Relaxed structures: P63/mmc Ti(0001) on Fd-3m C(111)

3 cells of Ti(0001) on 4 of C(111), with [01-10] along [10-1]; the film is strained by −0.8% and −0.8% in the plane and +0.6% along its normal. The learned potential PET-MAD placed the film on the substrate, for up to three pairs of terminations. DFT then relaxed up to 6 Å on each side of the interface, with the rest of the substrate held and the rest of the film rigid, and the same atoms of each slab alone.

The strained slab of P63/mmc Ti(0001) alone (Ti15), relaxed in r2SCAN+rVV10:
15
Lattice="5.0329 0 0 -2.5165 4.3586 0 0 0 22.4" pbc="T T F"
Ti 3.775 0.713 6.664
Ti 1.256 2.167 6.662
Ti -1.26 3.618 6.665
Ti 2.096 0.715 8.826
Ti -0.419 2.167 8.828
Ti 2.096 3.619 8.828
Ti 3.775 0.714 11.201
Ti 1.258 2.167 11.201
Ti -1.258 3.62 11.201
Ti 2.096 0.71 13.569
Ti -0.421 2.163 13.569
Ti 2.096 3.616 13.569
Ti 3.772 0.709 15.752
Ti 1.255 2.162 15.752
Ti -1.261 3.615 15.752
